Relaxed surfaces of ScSn3 (Pm-3m)

Miller indices refer to the conventional cell with roughly a = 4.6 Å. A slab's termination, or an adsorbate's site, needn't be the most stable one. Unless it was free, the lattice is the bulk crystal's, which may come from another functional.

A (111) slab (6 Sc and 18 Sn atoms), relaxed in r2SCAN+rVV10:
24
Lattice="6.4697 0 0 3.2349 5.6029 0 0 0 28.1063" pbc="T T F"
Sn 1.693 0.977 7.357
Sn 4.777 0.977 7.357
Sn 3.235 3.648 7.357
Sc 6.47 3.735 7.779
Sn 6.47 1.808 10.054
Sn 4.801 4.699 10.054
Sn 8.138 4.699 10.054
Sc 3.235 1.868 10.236
Sc 0 0 12.645
Sn 4.87 2.812 12.746
Sn 8.069 2.812 12.746
Sn 6.47 5.582 12.746
Sn 1.599 0.923 15.36
Sn 4.87 0.923 15.36
Sn 3.235 3.756 15.36
Sc 6.47 3.735 15.462
Sc 3.235 1.868 17.871
Sn 6.47 1.927 18.052
Sn 4.904 4.64 18.052
Sn 8.036 4.64 18.052
Sc 0 0 20.327
Sn 3.235 0.087 20.749
Sn 1.693 2.758 20.749
Sn 4.777 2.758 20.749

A (100) slab (6 Sc and 18 Sn atoms), relaxed in r2SCAN+rVV10:
24
Lattice="4.5748 0 0 0 9.1496 0 0 0 28.6244" pbc="T T F"
Sn 2.287 9.119 7.51
Sn 0 7.035 7.557
Sn 2.287 2.277 9.448
Sn 2.287 6.806 9.611
Sc 0 0.104 9.993
Sc 0 4.541 10.007
Sn 2.287 0.023 11.945
Sn 0 2.32 12.046
Sn 0 6.794 12.05
Sn 2.287 4.537 12.118
Sc 0 9.081 14.102
Sn 2.287 2.258 14.327
Sn 2.287 6.832 14.297
Sc 0 4.507 14.522
Sn 2.287 9.112 16.507
Sn 0 2.219 16.575
Sn 0 6.895 16.578
Sn 2.287 4.598 16.679
Sc 0 4.679 18.632
Sc 0 9.116 18.617
Sn 2.287 2.232 19.013
Sn 2.287 6.852 19.177
Sn 0 2.46 21.067
Sn 2.287 4.544 21.115

A (221) slab (14 Sc and 42 Sn atoms), relaxed in r2SCAN+rVV10:
56
Lattice="6.4697 0 0 0 19.4092 0 0 0 25.5745" pbc="T T F"
Sn 1.73 1.486 7.51
Sn 4.74 1.486 7.51
Sn 3.235 8.621 8.17
Sn 0 18.275 8.235
Sc 0 8.433 8.654
Sc 3.235 18.215 8.736
Sn 1.729 5.972 8.889
Sn 4.741 5.972 8.889
Sn 1.521 15.655 9.007
Sn 4.949 15.655 9.007
Sn 0 3.239 9.529
Sn 3.235 12.953 9.624
Sc 3.235 3.311 9.871
Sc 0 13.094 10.096
Sn 1.678 10.369 10.287
Sn 4.792 10.369 10.287
Sn 1.575 0.575 10.533
Sn 4.894 0.575 10.533
Sn 0 7.501 11.299
Sc 3.235 7.686 11.369
Sn 3.235 17.203 11.416
Sc 0 17.313 11.484
Sn 1.598 4.844 11.928
Sn 4.872 4.844 11.928
Sn 1.664 14.53 12.083
Sn 4.806 14.53 12.083
Sc 0 2.157 12.787
Sn 3.235 2.157 12.787
Sn 0 11.861 12.787
Sc 3.235 11.861 12.787
Sn 1.664 9.192 13.492
Sn 4.806 9.192 13.492
Sn 1.598 18.878 13.646
Sn 4.872 18.878 13.646
Sc 0 6.41 14.091
Sn 3.235 6.52 14.158
Sc 3.235 16.036 14.205
Sn 0 16.222 14.275
Sn 1.575 3.738 15.042
Sn 4.894 3.738 15.042
Sn 1.678 13.354 15.287
Sn 4.792 13.354 15.287
Sc 0 10.629 15.478
Sc 3.235 1.002 15.703
Sn 0 1.074 16.045
Sn 3.235 10.769 15.95
Sn 1.521 8.067 16.567
Sn 4.949 8.067 16.567
Sn 1.729 17.75 16.686
Sn 4.741 17.75 16.686
Sc 3.235 5.508 16.839
Sc 0 15.29 16.921
Sn 0 5.447 17.34
Sn 3.235 15.101 17.404
Sn 1.73 2.827 18.064
Sn 4.74 2.827 18.064

A (211) slab (14 Sc and 42 Sn atoms), relaxed in r2SCAN+rVV10:
56
Lattice="6.4697 0 0 0 15.8475 0 0 0 27.9735" pbc="T T F"
Sn 1.597 15.684 7.497
Sn 4.873 15.684 7.497
Sn 3.235 2.218 8.359
Sn 3.235 10.237 8.523
Sc 0 2.447 8.843
Sc 0 10.571 8.97
Sn 1.548 5.148 9.144
Sn 4.922 5.148 9.144
Sn 1.666 13.101 9.175
Sn 4.804 13.101 9.175
Sn 0 7.662 9.937
Sc 3.235 7.568 10.308
Sn 0 15.603 10.275
Sc 3.235 15.587 10.551
Sn 1.669 2.498 11.241
Sn 4.801 2.498 11.241
Sn 1.686 10.506 11.293
Sn 4.784 10.506 11.293
Sn 3.235 5.108 11.963
Sc 0 5.073 12.132
Sn 3.235 13.108 12.199
Sc 0 13.191 12.284
Sn 1.591 7.852 12.907
Sn 4.879 7.852 12.907
Sn 1.61 15.799 13.171
Sn 4.859 15.799 13.171
Sn 0 2.641 13.987
Sc 3.235 2.641 13.987
Sn 0 10.565 13.987
Sc 3.235 10.565 13.987
Sn 1.61 5.331 14.803
Sn 4.859 5.331 14.803
Sn 1.591 13.278 15.066
Sn 4.879 13.278 15.066
Sc 0 7.939 15.69
Sc 0 0.209 15.841
Sn 3.235 8.022 15.775
Sn 3.235 0.174 16.01
Sn 1.669 2.784 16.733
Sn 4.801 2.784 16.733
Sn 1.686 10.625 16.681
Sn 4.784 10.625 16.681
Sc 3.235 5.543 17.422
Sn 0 5.527 17.698
Sc 3.235 13.562 17.665
Sn 0 13.469 18.036
Sn 1.548 0.134 18.83
Sn 4.922 0.134 18.83
Sn 1.666 8.029 18.799
Sn 4.804 8.029 18.799
Sc 0 10.559 19.004
Sc 0 2.835 19.131
Sn 3.235 10.893 19.451
Sn 3.235 3.064 19.614
Sn 1.597 5.446 20.476
Sn 4.873 5.446 20.476

A (211) slab (7 Sc and 21 Sn atoms), relaxed in r2SCAN+rVV10 with the first 12 atoms held:
28
Lattice="6.4697 0 0 0 7.9238 0 0 0 27.0397" pbc="T T F"
Sn 1.617 2.641 11.185
Sn 4.852 2.641 11.185
Sc 0 5.283 12.119
Sn 3.235 5.283 12.119
Sn 1.617 0 13.053
Sn 4.852 0 13.053
Sn 0 2.641 13.987
Sc 3.235 2.641 13.987
Sn 1.617 5.283 14.921
Sn 4.852 5.283 14.921
Sc 0 0 15.854
Sn 3.235 0 15.854
Sn 1.629 7.922 7.472
Sn 4.841 7.922 7.472
Sn 3.235 2.424 8.319
Sc 0 2.591 8.741
Sn 1.63 5.288 9.092
Sn 4.84 5.288 9.092
Sn 0 7.8 10.186
Sc 3.235 7.819 10.47
Sn 1.692 2.639 16.687
Sn 4.778 2.639 16.687
Sc 3.235 5.452 17.559
Sn 0 5.38 17.898
Sn 1.612 7.913 18.763
Sn 4.858 7.913 18.763
Sc 0 2.542 19.005
Sn 3.235 2.823 19.443

A (110) slab (10 Sc and 30 Sn atoms), relaxed in r2SCAN+rVV10:
40
Lattice="6.4697 0 0 0 9.1496 0 0 0 31.0743" pbc="T T F"
Sn 3.235 0 7.531
Sc 0 0 8.049
Sn 1.738 2.286 9.016
Sn 4.732 2.286 9.016
Sn 1.738 6.864 9.016
Sn 4.732 6.864 9.016
Sn 0 4.575 10.57
Sc 3.235 4.575 10.649
Sn 0 0 10.869
Sc 3.235 0 10.945
Sn 1.601 2.354 12.273
Sn 4.868 2.354 12.273
Sn 1.601 6.795 12.273
Sn 4.868 6.795 12.273
Sc 0 0 13.904
Sn 3.235 4.575 13.923
Sn 3.235 0 13.972
Sc 0 4.575 13.957
Sn 1.617 2.287 15.537
Sn 4.852 2.287 15.537
Sn 1.617 6.862 15.537
Sn 4.852 6.862 15.537
Sc 3.235 0 17.117
Sn 0 4.575 17.103
Sn 0 0 17.152
Sc 3.235 4.575 17.17
Sn 1.634 2.221 18.802
Sn 4.836 2.221 18.802
Sn 1.634 6.929 18.802
Sn 4.836 6.929 18.802
Sc 0 4.575 20.129
Sn 3.235 4.575 20.206
Sc 0 0 20.426
Sn 3.235 0 20.504
Sn 1.497 2.289 22.059
Sn 4.973 2.289 22.059
Sn 1.497 6.86 22.059
Sn 4.973 6.86 22.059
Sc 3.235 4.575 23.025
Sn 0 4.575 23.543

A (311) slab (8 Sc and 24 Sn atoms), relaxed in r2SCAN+rVV10 with the first 12 atoms held:
32
Lattice="6.4697 0 0 3.2349 10.7288 0 0 0 25.9348" pbc="T T F"
Sn 1.617 4.389 11.588
Sn 4.852 4.389 11.588
Sn 3.235 9.753 11.588
Sc 6.47 9.753 11.588
Sn 1.617 1.463 12.967
Sn 4.852 1.463 12.967
Sc 3.235 6.827 12.967
Sn 6.47 6.827 12.967
Sn 3.235 3.901 14.347
Sc 6.47 3.901 14.347
Sn 4.852 9.266 14.347
Sn 8.087 9.266 14.347
Sn 3.235 7.703 7.573
Sc 6.47 7.737 8.044
Sn 4.846 10.282 8.732
Sn 8.094 10.282 8.732
Sn 6.47 4.697 8.753
Sc 3.235 5.019 9.199
Sn 3.235 1.957 9.986
Sc 6.47 1.862 10.349
Sn 4.819 7.347 10.356
Sn 8.121 7.347 10.356
Sc 3.235 1 15.443
Sn 6.47 1.149 15.81
Sn 4.838 6.289 15.869
Sn 8.102 6.289 15.869
Sc 3.235 8.866 16.739
Sn 6.47 8.933 17.191
Sn 1.679 3.403 17.263
Sn 4.791 3.403 17.263
Sn 1.625 0.519 18.4
Sn 4.845 0.519 18.4

A (210) slab (14 Sc and 42 Sn atoms), relaxed in r2SCAN+rVV10 with the first 20 atoms held:
56
Lattice="9.1496 0 0 0 10.2295 0 0 0 29.2214" pbc="T T F"
Sn 2.287 3.069 12.565
Sn 6.862 3.069 12.565
Sc 0 8.184 12.565
Sc 4.575 8.184 12.565
Sn 0 1.023 13.588
Sn 4.575 1.023 13.588
Sn 2.287 6.138 13.588
Sn 6.862 6.138 13.588
Sc 0 4.092 14.611
Sc 4.575 4.092 14.611
Sn 2.287 9.207 14.611
Sn 6.862 9.207 14.611
Sn 2.287 2.046 15.634
Sn 6.862 2.046 15.634
Sn 0 7.161 15.634
Sn 4.575 7.161 15.634
Sc 0 0 16.657
Sc 4.575 0 16.657
Sn 2.287 5.115 16.657
Sn 6.862 5.115 16.657
Sn 0.038 3.076 7.578
Sn 2.23 8.063 7.635
Sn 2.239 0.972 8.349
Sn 6.975 0.997 8.263
Sc 0.165 5.963 8.954
Sc 4.422 6.139 9.063
Sn 6.814 3.861 9.294
Sn 4.643 9.227 9.286
Sn 9.052 9.219 9.283
Sn 2.354 3.891 9.443
Sn 6.878 7.189 10.415
Sc 4.573 1.868 10.573
Sc 0.001 1.924 10.705
Sn 2.261 7.256 10.653
Sn 2.267 10.212 11.429
Sn 6.863 10.159 11.458
Sn 9.12 5.028 11.649
Sn 4.606 5.031 11.697
Sn 0.031 3.152 17.525
Sn 4.545 3.156 17.573
Sn 6.842 8.201 17.793
Sn 2.288 8.255 17.764
Sc 4.576 6.26 18.517
Sn 6.836 0.927 18.568
Sc 9.148 6.315 18.648
Sn 2.303 0.995 18.806
Sn 6.929 4.293 19.778
Sn 2.239 4.322 19.927
Sn 0.068 9.186 19.936
Sn 4.477 9.194 19.938
Sc 8.997 2.045 20.158
Sc 4.74 2.22 20.267
Sn 6.814 7.212 20.873
Sn 2.4 7.187 20.958
Sn 6.805 0.12 21.586
Sn 4.613 5.108 21.644
